Relaxed structures from a DFT study of the hcp Ti(0001) / fcc Ir(111) junction

They can include metastable forms and reference structures, such as a clean host or a free molecule. Learned potentials proposed many of the starting structures, and made any amorphous part.

The stack (Ir80Ti66), relaxed in r2SCAN under constraints:
146
Lattice="10.7301 0 0 -5.3651 9.2926 0 0 0 34" pbc="T T F"
Ti 6.19 0.238 6.5
Ti 3.302 0.953 6.5
Ti 0.413 1.668 6.5
Ti 8.254 2.383 6.5
Ti 5.365 3.098 6.5
Ti 2.476 3.812 6.5
Ti -0.413 4.527 6.5
Ti 7.429 5.242 6.5
Ti 4.54 5.957 6.5
Ti 1.651 6.672 6.5
Ti -1.238 7.386 6.5
Ti -4.127 8.101 6.5
Ti 3.714 8.816 6.5
Ti 0 0 8.795
Ti 7.841 0.715 8.795
Ti 4.952 1.43 8.795
Ti 2.063 2.144 8.795
Ti -0.825 2.859 8.795
Ti 7.016 3.574 8.795
Ti 4.127 4.289 8.795
Ti 1.238 5.004 8.795
Ti -1.651 5.718 8.795
Ti 6.19 6.433 8.795
Ti 3.302 7.148 8.795
Ti 0.413 7.863 8.795
Ti -2.476 8.578 8.795
Ti 6.196 0.268 11.125
Ti 3.306 0.955 11.147
Ti 0.437 1.646 11.125
Ti 8.277 2.373 11.13
Ti 5.359 3.099 11.146
Ti 2.476 3.805 11.147
Ti -0.404 4.502 11.104
Ti 7.403 5.245 11.103
Ti 4.511 5.944 11.125
Ti 1.646 6.693 11.13
Ti -1.222 7.405 11.105
Ti -4.145 8.083 11.13
Ti 3.714 8.815 11.139
Ti -1.654 5.716 13.307
Ti -0.764 2.832 13.409
Ti 7.117 3.57 13.379
Ti 1.187 5.094 13.38
Ti 6.135 6.389 13.408
Ti 0.403 7.93 13.408
Ti -2.531 8.491 13.38
Ti 0.003 0.022 13.472
Ti 7.817 0.705 13.473
Ti 4.906 1.462 13.455
Ti 2.114 2.166 13.459
Ti 4.118 4.231 13.459
Ti 3.319 7.13 13.473
Ti -0.583 4.566 15.668
Ti 7.546 5.361 15.666
Ti -1.191 7.218 15.665
Ti 3.714 8.815 15.738
Ti 6.123 0.229 15.756
Ti 3.148 0.325 15.791
Ti 0.435 1.728 15.756
Ti 8.404 2.275 15.778
Ti 3.714 2.619 15.757
Ti 5.978 3.279 15.785
Ti 2.006 4.254 15.789
Ti 4.577 5.902 15.756
Ti 1.666 6.858 15.776
Ti -4.297 8.018 15.777
Ir -0.262 3.375 17.843
Ir 6.353 5.69 17.841
Ir -0.316 8.097 17.839
Ir 9.137 1.069 17.901
Ir 7.764 3.451 17.936
Ir -1.652 5.72 17.92
Ir 0.971 5.718 17.939
Ir -2.962 7.994 17.942
Ir 5.021 7.995 17.902
Ir 2.346 8.095 17.902
Ir 1.092 1 17.959
Ir 6.428 1.164 17.959
Ir 3.618 5.703 17.96
Ir 3.726 1.1 18.068
Ir 2.388 3.372 18.066
Ir 5.025 3.396 18.067
Ir -0.299 1.828 20.228
Ir 7.768 1.86 20.23
Ir -1.641 4.167 20.221
Ir -3.003 6.486 20.222
Ir -0.314 6.506 20.221
Ir 2.343 6.514 20.23
Ir 5.03 6.492 20.227
Ir -4.339 8.783 20.23
Ir 1.039 8.838 20.228
Ir 3.712 8.817 20.242
Ir 2.367 1.823 20.274
Ir 5.077 1.857 20.274
Ir 1.016 4.163 20.251
Ir 3.692 4.186 20.273
Ir 6.396 4.186 20.251
Ir -1.639 8.809 20.252
Ir 2.372 0.288 22.478
Ir 5.057 0.302 22.476
Ir 7.742 0.307 22.466
Ir 10.424 0.291 22.466
Ir 1.032 2.619 22.475
Ir 3.714 2.623 22.479
Ir 6.406 2.628 22.478
Ir 9.088 2.624 22.466
Ir -0.314 4.947 22.47
Ir 5.052 4.947 22.475
Ir 7.74 4.946 22.47
Ir 2.361 4.951 22.478
Ir -1.652 7.265 22.471
Ir 1.025 7.276 22.466
Ir 3.705 7.269 22.466
Ir 6.394 7.26 22.466
Ir 1.031 1.073 24.683
Ir 3.714 1.073 24.683
Ir 6.396 1.073 24.683
Ir 9.079 1.073 24.683
Ir -0.31 3.396 24.683
Ir 2.372 3.396 24.683
Ir 5.055 3.396 24.683
Ir 7.737 3.396 24.683
Ir -1.651 5.719 24.683
Ir 1.031 5.719 24.683
Ir 3.714 5.719 24.683
Ir 6.396 5.719 24.683
Ir -2.993 8.043 24.683
Ir -0.31 8.043 24.683
Ir 2.372 8.043 24.683
Ir 5.055 8.043 24.683
Ir -0.31 1.848 26.919
Ir 2.372 1.848 26.919
Ir 5.055 1.848 26.919
Ir 7.737 1.848 26.919
Ir -1.651 4.171 26.919
Ir 1.031 4.171 26.919
Ir 3.714 4.171 26.919
Ir 6.396 4.171 26.919
Ir -2.993 6.494 26.919
Ir -0.31 6.494 26.919
Ir 2.372 6.494 26.919
Ir 5.055 6.494 26.919
Ir -4.334 8.817 26.919
Ir -1.651 8.817 26.919
Ir 1.031 8.817 26.919
Ir 3.714 8.817 26.919

The stack (Ir80Ti65, net moment 16.7 μB), relaxed in r2SCAN under constraints:
145
Lattice="10.7301 0 0 -5.3651 9.2926 0 0 0 34" pbc="T T F"
Ti 6.19 0.238 6.5
Ti 3.302 0.953 6.5
Ti 0.413 1.668 6.5
Ti 8.254 2.383 6.5
Ti 5.365 3.098 6.5
Ti 2.476 3.812 6.5
Ti -0.413 4.527 6.5
Ti 7.429 5.242 6.5
Ti 4.54 5.957 6.5
Ti 1.651 6.672 6.5
Ti -1.238 7.386 6.5
Ti -4.127 8.101 6.5
Ti 3.714 8.816 6.5
Ti 0 0 8.795
Ti 7.841 0.715 8.795
Ti 4.952 1.43 8.795
Ti 2.063 2.144 8.795
Ti -0.825 2.859 8.795
Ti 7.016 3.574 8.795
Ti 4.127 4.289 8.795
Ti 1.238 5.004 8.795
Ti -1.651 5.718 8.795
Ti 6.19 6.433 8.795
Ti 3.302 7.148 8.795
Ti 0.413 7.863 8.795
Ti -2.476 8.578 8.795
Ti 6.192 0.244 11.14
Ti 3.297 0.948 11.14
Ti 0.402 1.668 11.147
Ti 8.263 2.392 11.147
Ti 5.367 3.096 11.13
Ti 2.48 3.801 11.134
Ti -0.405 4.514 11.148
Ti 7.439 5.247 11.134
Ti 4.542 5.955 11.125
Ti 1.653 6.67 11.13
Ti -1.229 7.382 11.14
Ti -4.125 8.1 11.13
Ti 3.707 8.818 11.134
Ti 6.968 3.599 13.421
Ti 4.1 4.283 13.412
Ti 1.288 5.031 13.423
Ti 6.209 6.409 13.411
Ti 3.315 7.173 13.411
Ti 5.37 9.235 13.422
Ti 7.844 0.757 13.451
Ti 4.919 1.449 13.464
Ti 2.025 2.121 13.452
Ti -0.824 2.858 13.491
Ti -1.609 5.694 13.452
Ti 0.452 7.882 13.464
Ti -2.473 8.533 13.464
Ti 6.118 0.329 15.726
Ti 3.262 0.84 15.725
Ti 0.332 1.46 15.733
Ti 8.112 2.552 15.731
Ti 5.283 3.144 15.749
Ti 2.503 3.647 15.73
Ti -0.191 4.556 15.734
Ti 7.555 5.344 15.726
Ti 4.542 5.955 15.693
Ti 1.74 6.718 15.748
Ti -1.114 7.405 15.727
Ti -4.123 8.004 15.748
Ti 3.568 8.873 15.727
Ir 5.956 2.038 17.881
Ir 3.248 2.145 17.875
Ir 4.542 4.438 17.877
Ir 7.197 4.352 17.909
Ir 1.84 4.479 17.911
Ir -2.22 6.735 17.877
Ir 0.455 6.708 17.883
Ir 3.24 6.734 17.877
Ir 5.879 6.713 17.878
Ir 1.903 9.001 17.875
Ir -3.482 9.135 17.879
Ir -0.813 9.058 17.852
Ir 4.624 9.053 17.91
Ir 8.634 2.041 18.005
Ir 0.546 2.162 18.006
Ir -0.879 4.391 18.015
Ir 3.226 0.548 20.197
Ir 5.895 0.523 20.197
Ir 8.587 0.509 20.215
Ir 0.555 0.561 20.214
Ir 7.242 2.83 20.214
Ir -0.81 2.862 20.248
Ir 1.895 2.887 20.216
Ir 4.567 2.852 20.193
Ir -2.186 5.193 20.217
Ir 0.5 5.197 20.216
Ir 3.205 5.199 20.187
Ir 5.887 5.173 20.188
Ir -3.492 7.525 20.193
Ir -0.827 7.517 20.198
Ir 1.856 7.504 20.193
Ir 4.569 7.511 20.188
Ir 1.883 1.324 22.435
Ir 4.56 1.315 22.431
Ir 7.241 1.302 22.434
Ir 9.924 1.311 22.44
Ir 0.534 3.644 22.441
Ir 3.222 3.645 22.432
Ir 5.899 3.635 22.433
Ir 8.574 3.637 22.44
Ir -0.823 5.966 22.434
Ir 1.869 5.96 22.433
Ir 4.555 5.961 22.428
Ir 7.227 5.965 22.432
Ir -2.155 8.288 22.431
Ir 0.53 8.28 22.431
Ir 3.216 8.274 22.431
Ir 5.897 8.288 22.433
Ir 0.532 2.089 24.644
Ir 3.215 2.089 24.644
Ir 5.897 2.089 24.644
Ir 8.58 2.089 24.644
Ir -0.809 4.412 24.644
Ir 1.874 4.412 24.644
Ir 4.556 4.412 24.644
Ir 7.239 4.412 24.644
Ir -2.15 6.735 24.644
Ir 0.532 6.735 24.644
Ir 3.215 6.735 24.644
Ir 5.897 6.735 24.644
Ir -3.491 9.058 24.644
Ir -0.809 9.058 24.644
Ir 1.874 9.058 24.644
Ir 4.556 9.058 24.644
Ir 0.532 0.54 26.88
Ir 3.215 0.54 26.88
Ir 5.897 0.54 26.88
Ir 8.58 0.54 26.88
Ir -0.809 2.863 26.88
Ir 1.874 2.863 26.88
Ir 4.556 2.863 26.88
Ir 7.239 2.863 26.88
Ir -2.15 5.187 26.88
Ir 0.532 5.187 26.88
Ir 3.215 5.187 26.88
Ir 5.897 5.187 26.88
Ir -3.491 7.51 26.88
Ir -0.809 7.51 26.88
Ir 1.874 7.51 26.88
Ir 4.556 7.51 26.88

One of the parted halves (Ti65), relaxed in r2SCAN with the first 26 atoms held:
65
Lattice="10.7301 0 0 -5.3651 9.2926 0 0 0 34" pbc="T T F"
Ti 6.19 0.238 6.5
Ti 3.302 0.953 6.5
Ti 0.413 1.668 6.5
Ti 8.254 2.383 6.5
Ti 5.365 3.098 6.5
Ti 2.476 3.812 6.5
Ti -0.413 4.527 6.5
Ti 7.429 5.242 6.5
Ti 4.54 5.957 6.5
Ti 1.651 6.672 6.5
Ti -1.238 7.386 6.5
Ti -4.127 8.101 6.5
Ti 3.714 8.816 6.5
Ti 0 0 8.795
Ti 7.841 0.715 8.795
Ti 4.952 1.43 8.795
Ti 2.063 2.144 8.795
Ti -0.825 2.859 8.795
Ti 7.016 3.574 8.795
Ti 4.127 4.289 8.795
Ti 1.238 5.004 8.795
Ti -1.651 5.718 8.795
Ti 6.19 6.433 8.795
Ti 3.302 7.148 8.795
Ti 0.413 7.863 8.795
Ti -2.476 8.578 8.795
Ti 6.187 0.239 11.102
Ti 3.302 0.956 11.102
Ti 0.413 1.667 11.103
Ti 8.254 2.383 11.102
Ti 5.365 3.096 11.103
Ti 2.473 3.812 11.102
Ti -0.415 4.528 11.102
Ti 7.427 5.244 11.102
Ti 4.539 5.957 11.102
Ti 1.652 6.673 11.103
Ti -1.238 7.384 11.102
Ti -4.13 8.101 11.102
Ti 3.714 8.816 11.103
Ti -0.003 0.005 13.462
Ti 7.835 0.714 13.459
Ti 4.951 1.429 13.464
Ti 2.061 2.144 13.464
Ti -0.824 2.857 13.459
Ti 7.017 3.578 13.459
Ti 4.123 4.291 13.457
Ti 1.236 5.006 13.459
Ti -1.656 5.721 13.464
Ti 6.187 6.43 13.462
Ti 3.303 7.149 13.462
Ti 0.412 7.864 13.461
Ti -2.476 8.579 13.455
Ti 6.187 0.239 15.601
Ti 3.299 0.95 15.598
Ti 0.41 1.67 15.604
Ti 8.253 2.383 15.594
Ti 5.363 3.101 15.593
Ti 2.473 3.816 15.596
Ti -0.415 4.527 15.595
Ti 7.425 5.243 15.603
Ti 4.537 5.954 15.6
Ti 1.649 6.672 15.597
Ti -1.241 7.391 15.597
Ti -4.128 8.103 15.592
Ti 3.71 8.82 15.597

One of the parted halves (Ti65, net moment 32.8 μB), relaxed in r2SCAN with the first 26 atoms held:
65
Lattice="10.7301 0 0 -5.3651 9.2926 0 0 0 34" pbc="T T F"
Ti 6.19 0.238 6.5
Ti 3.302 0.953 6.5
Ti 0.413 1.668 6.5
Ti 8.254 2.383 6.5
Ti 5.365 3.098 6.5
Ti 2.476 3.812 6.5
Ti -0.413 4.527 6.5
Ti 7.429 5.242 6.5
Ti 4.54 5.957 6.5
Ti 1.651 6.672 6.5
Ti -1.238 7.386 6.5
Ti -4.127 8.101 6.5
Ti 3.714 8.816 6.5
Ti 0 0 8.795
Ti 7.841 0.715 8.795
Ti 4.952 1.43 8.795
Ti 2.063 2.144 8.795
Ti -0.825 2.859 8.795
Ti 7.016 3.574 8.795
Ti 4.127 4.289 8.795
Ti 1.238 5.004 8.795
Ti -1.651 5.718 8.795
Ti 6.19 6.433 8.795
Ti 3.302 7.148 8.795
Ti 0.413 7.863 8.795
Ti -2.476 8.578 8.795
Ti 6.189 0.237 11.127
Ti 3.301 0.952 11.128
Ti 0.412 1.667 11.128
Ti 8.253 2.381 11.128
Ti 5.365 3.096 11.128
Ti 2.475 3.811 11.128
Ti -0.414 4.526 11.128
Ti 7.428 5.241 11.128
Ti 4.539 5.956 11.127
Ti 1.651 6.67 11.128
Ti -1.239 7.385 11.127
Ti -4.128 8.099 11.128
Ti 3.713 8.815 11.128
Ti -0.003 0.003 13.498
Ti 7.836 0.716 13.498
Ti 4.949 1.429 13.498
Ti 2.061 2.144 13.497
Ti -0.828 2.857 13.497
Ti 7.018 3.575 13.498
Ti 4.122 4.291 13.497
Ti 1.236 5.003 13.498
Ti -1.656 5.722 13.498
Ti 6.186 6.43 13.497
Ti 3.301 7.149 13.498
Ti 0.411 7.862 13.497
Ti -2.476 8.578 13.498
Ti 6.187 0.237 15.686
Ti 3.298 0.953 15.686
Ti 0.412 1.669 15.688
Ti 8.252 2.38 15.687
Ti 5.364 3.098 15.683
Ti 2.475 3.81 15.687
Ti -0.418 4.526 15.684
Ti 7.426 5.242 15.687
Ti 4.537 5.957 15.688
Ti 1.649 6.67 15.685
Ti -1.238 7.386 15.687
Ti -4.129 8.098 15.683
Ti 3.711 8.816 15.685

One of the parted halves (Ir80), relaxed in r2SCAN with the first 32 atoms held:
80
Lattice="10.7301 0 0 -5.3651 9.2926 0 0 0 34" pbc="T T F"
Ir 0.532 2.089 24.644
Ir 3.215 2.089 24.644
Ir 5.897 2.089 24.644
Ir 8.58 2.089 24.644
Ir -0.809 4.412 24.644
Ir 1.874 4.412 24.644
Ir 4.556 4.412 24.644
Ir 7.239 4.412 24.644
Ir -2.15 6.735 24.644
Ir 0.532 6.735 24.644
Ir 3.215 6.735 24.644
Ir 5.897 6.735 24.644
Ir -3.491 9.058 24.644
Ir -0.809 9.058 24.644
Ir 1.874 9.058 24.644
Ir 4.556 9.058 24.644
Ir 0.532 0.54 26.88
Ir 3.215 0.54 26.88
Ir 5.897 0.54 26.88
Ir 8.58 0.54 26.88
Ir -0.809 2.863 26.88
Ir 1.874 2.863 26.88
Ir 4.556 2.863 26.88
Ir 7.239 2.863 26.88
Ir -2.15 5.187 26.88
Ir 0.532 5.187 26.88
Ir 3.215 5.187 26.88
Ir 5.897 5.187 26.88
Ir -3.491 7.51 26.88
Ir -0.809 7.51 26.88
Ir 1.874 7.51 26.88
Ir 4.556 7.51 26.88
Ir 0.533 2.089 17.996
Ir 3.215 2.089 17.996
Ir 5.898 2.089 17.996
Ir 8.581 2.089 17.996
Ir -0.808 4.412 17.996
Ir 1.874 4.412 17.996
Ir 4.557 4.412 17.996
Ir 7.239 4.412 17.996
Ir -2.15 6.735 17.996
Ir 0.533 6.735 17.996
Ir 3.215 6.735 17.996
Ir 5.898 6.735 17.996
Ir -3.491 9.058 17.996
Ir -0.808 9.058 17.996
Ir 1.874 9.058 17.996
Ir 4.557 9.058 17.996
Ir 0.529 0.54 20.189
Ir 3.211 0.54 20.189
Ir 5.894 0.54 20.189
Ir 8.576 0.54 20.189
Ir -0.813 2.863 20.189
Ir 1.87 2.864 20.189
Ir 4.552 2.864 20.189
Ir 7.235 2.864 20.189
Ir -2.154 5.187 20.189
Ir 0.529 5.187 20.189
Ir 3.211 5.187 20.189
Ir 5.894 5.187 20.189
Ir -3.495 7.51 20.189
Ir -0.813 7.51 20.189
Ir 1.87 7.51 20.189
Ir 4.552 7.51 20.189
Ir 1.872 1.315 22.42
Ir 4.554 1.315 22.42
Ir 7.237 1.315 22.42
Ir 9.919 1.315 22.42
Ir 0.53 3.638 22.42
Ir 3.213 3.638 22.42
Ir 5.895 3.638 22.42
Ir 8.578 3.638 22.42
Ir -0.811 5.961 22.42
Ir 1.872 5.961 22.42
Ir 4.554 5.961 22.42
Ir 7.237 5.961 22.42
Ir -2.152 8.284 22.42
Ir 0.53 8.284 22.42
Ir 3.213 8.284 22.42
Ir 5.896 8.284 22.42
